Relaxed structures from a DFT study of these cases:
- tricarbonyl(1,3-cyclohexadiene)ruthenium adsorbed on a full inhibitor layer of (dimethylamino)trimethylsilane (bound by SiMe3(NMe2) → SiC5H14N* + ½ H2; 1.9 per nm²) on bare Ru(0001)
- the reaction Ru(chd)(CO)3 → Ru(chd)(CO)2* + CO* (Ru(chd)(CO)3 = tricarbonyl(1,3-cyclohexadiene)ruthenium) at a full inhibitor layer of (dimethylamino)trimethylsilane (bound by SiMe3(NMe2) → SiC5H14N* + ½ H2; 1.9 per nm²) on bare Ru(0001)
- the reaction Ru(chd)(CO)3 → Ru(chd)(CO)3* (between the inhibitors; Ru(chd)(CO)3 = tricarbonyl(1,3-cyclohexadiene)ruthenium) at a full inhibitor layer of (dimethylamino)trimethylsilane (bound by SiMe3(NMe2) → SiC5H14N* + ½ H2; 1.9 per nm²) on bare Ru(0001)
- the reaction Ru(chd)(CO)3 → C9H7O3Ru* + H* (by C-H scission; Ru(chd)(CO)3 = tricarbonyl(1,3-cyclohexadiene)ruthenium) at a full inhibitor layer of (dimethylamino)trimethylsilane (bound by SiMe3(NMe2) → SiC5H14N* + ½ H2; 1.9 per nm²) on bare Ru(0001)
- tricarbonyl(1,3-cyclohexadiene)ruthenium adsorbed on a full inhibitor layer of (dimethylamino)trimethylsilane (bound by SiMe3(NMe2) → SiC5H14N* + ½ H2; 1.9 per nm²), less one molecule per cell, on bare Ru(0001)
- the reaction Ru(chd)(CO)3 → Ru(chd)(CO)2* + CO* (Ru(chd)(CO)3 = tricarbonyl(1,3-cyclohexadiene)ruthenium) at a full inhibitor layer of (dimethylamino)trimethylsilane (bound by SiMe3(NMe2) → SiC5H14N* + ½ H2; 1.9 per nm²), less one molecule per cell, on bare Ru(0001)

They can include metastable forms and reference structures, such as a clean host or a free molecule. Learned potentials proposed many of the starting structures, and made any amorphous part.

A slab (C19H36N2O3Ru101Si2), relaxed in r2SCAN+rVV10 with the first 50 atoms held:
163
Lattice="13.485 0 0 -6.7425 11.6784 0 0 0 25" pbc="T T F"
Ru 0 1.557 6
Ru 2.697 1.557 6
Ru 5.394 1.557 6
Ru 8.091 1.557 6
Ru 10.788 1.557 6
Ru -1.349 3.893 6
Ru 1.348 3.893 6
Ru 4.045 3.893 6
Ru 6.742 3.893 6
Ru 9.439 3.893 6
Ru -2.697 6.229 6
Ru 0 6.229 6
Ru 2.697 6.229 6
Ru 5.394 6.229 6
Ru 8.091 6.229 6
Ru -4.046 8.564 6
Ru -1.349 8.564 6
Ru 1.348 8.564 6
Ru 4.045 8.564 6
Ru 6.742 8.564 6
Ru -5.394 10.9 6
Ru -2.697 10.9 6
Ru 0 10.9 6
Ru 2.697 10.9 6
Ru 5.394 10.9 6
Ru 1.348 0.779 8.126
Ru 4.045 0.779 8.126
Ru 6.742 0.779 8.126
Ru 9.439 0.779 8.126
Ru 12.136 0.779 8.126
Ru 0 3.114 8.126
Ru 2.697 3.114 8.126
Ru 5.394 3.114 8.126
Ru 8.091 3.114 8.126
Ru 10.788 3.114 8.126
Ru -1.349 5.45 8.126
Ru 1.348 5.45 8.126
Ru 4.045 5.45 8.126
Ru 6.742 5.45 8.126
Ru 9.439 5.45 8.126
Ru -2.697 7.786 8.126
Ru 0 7.786 8.126
Ru 2.697 7.786 8.126
Ru 5.394 7.786 8.126
Ru 8.091 7.786 8.126
Ru -4.046 10.121 8.126
Ru -1.349 10.121 8.126
Ru 1.348 10.121 8.126
Ru 4.045 10.121 8.126
Ru 6.742 10.121 8.126
Ru -0.016 1.572 10.224
Ru 2.691 1.574 10.242
Ru 5.403 1.55 10.239
Ru 8.083 1.562 10.242
Ru 4.05 3.895 10.233
Ru 6.749 3.881 10.207
Ru 9.446 3.896 10.24
Ru 5.405 6.222 10.239
Ru 8.084 6.219 10.244
Ru -4.018 8.571 10.239
Ru 6.729 8.575 10.231
Ru 10.787 1.557 10.251
Ru -1.343 3.899 10.268
Ru 1.34 3.892 10.262
Ru -2.704 6.216 10.267
Ru -0.004 6.225 10.259
Ru 2.702 6.228 10.256
Ru -1.331 8.567 10.262
Ru 1.353 8.566 10.268
Ru 4.051 8.563 10.251
Ru -5.412 10.907 10.261
Ru -2.679 10.897 10.254
Ru 0.012 10.89 10.266
Ru 2.697 10.886 10.254
Ru 5.393 10.905 10.274
Ru 1.385 0.783 12.289
Ru 3.996 0.79 12.29
Ru 6.77 0.783 12.279
Ru 9.444 0.796 12.279
Ru 12.109 0.789 12.285
Ru 8.124 3.125 12.29
Ru 10.751 3.132 12.282
Ru 2.712 3.168 12.288
Ru -1.333 5.417 12.302
Ru 1.355 5.448 12.289
Ru 6.687 5.389 12.292
Ru 4.046 5.47 12.305
Ru 2.739 7.734 12.288
Ru -2.656 7.77 12.319
Ru 0.029 7.763 12.321
Ru 8.103 7.825 12.29
Ru -4.047 10.141 12.264
Ru -1.349 10.142 12.342
Ru 4.045 10.13 12.287
Ru 6.722 10.142 12.341
Ru 0.012 3.08 12.401
Ru 5.414 3.096 12.444
Ru 9.38 5.47 12.435
Ru 5.401 7.75 12.418
Ru 1.38 10.134 12.39
C 6.739 8.438 13.894
C 9.457 6.839 13.986
C 2.344 0.567 14.174
C 5.66 2.647 14.216
H 3.425 0.843 14.328
H 0.28 7.135 14.298
Ru 7.534 6.621 14.444
H 12.403 0.805 14.501
O -3.026 7.391 14.474
O 6.69 9.562 14.459
C -1.478 10.294 14.468
H 9.282 0.371 14.643
H 11.36 2.272 14.61
H -4.523 11.243 14.615
N -0.042 2.665 14.664
N 1.504 10.199 14.663
H 2.958 3.882 14.828
H 2.647 8.41 14.8
H -2.392 9.787 14.808
H 3.601 9.906 14.752
H -1.549 11.34 14.793
H 7.523 0.51 14.894
C 12.285 1.804 14.969
H -1.227 4.371 15.019
H 0.515 4.663 15.103
C 2.679 9.448 15.144
C 1.663 11.591 15.131
Si 1.505 1.857 15.261
O 5.805 2.322 15.332
C 0.034 7.653 15.254
Si -0.056 9.514 15.32
H 7.792 3.856 15.357
C -0.271 3.955 15.357
H -0.934 7.254 15.567
C 2.679 3.243 15.677
C 7.816 4.83 15.834
H 5.633 4.993 15.832
H 0.805 7.294 15.944
H 12.183 1.629 16.048
H 9.927 4.905 16.044
H 3.597 2.81 16.075
C 6.58 5.466 16.064
H 2.737 9.465 16.242
H 1.83 11.623 16.216
H -0.311 3.82 16.448
H 2.248 3.888 16.446
C 6.662 6.855 16.396
C 7.979 7.379 16.487
H 5.774 7.472 16.455
H 8.077 8.46 16.532
H 0.475 0.068 16.664
C 9.045 5.12 16.654
C 1.057 0.973 16.852
H -3.448 7.031 16.948
C 9.068 6.572 17.15
C -0.097 9.928 17.156
H 1.992 0.665 17.328
H -0.257 10.993 17.332
H 9.074 4.416 17.497
H 0.513 1.596 17.566
H -0.943 9.396 17.601
H 0.8 9.62 17.7
H 8.921 6.608 18.237
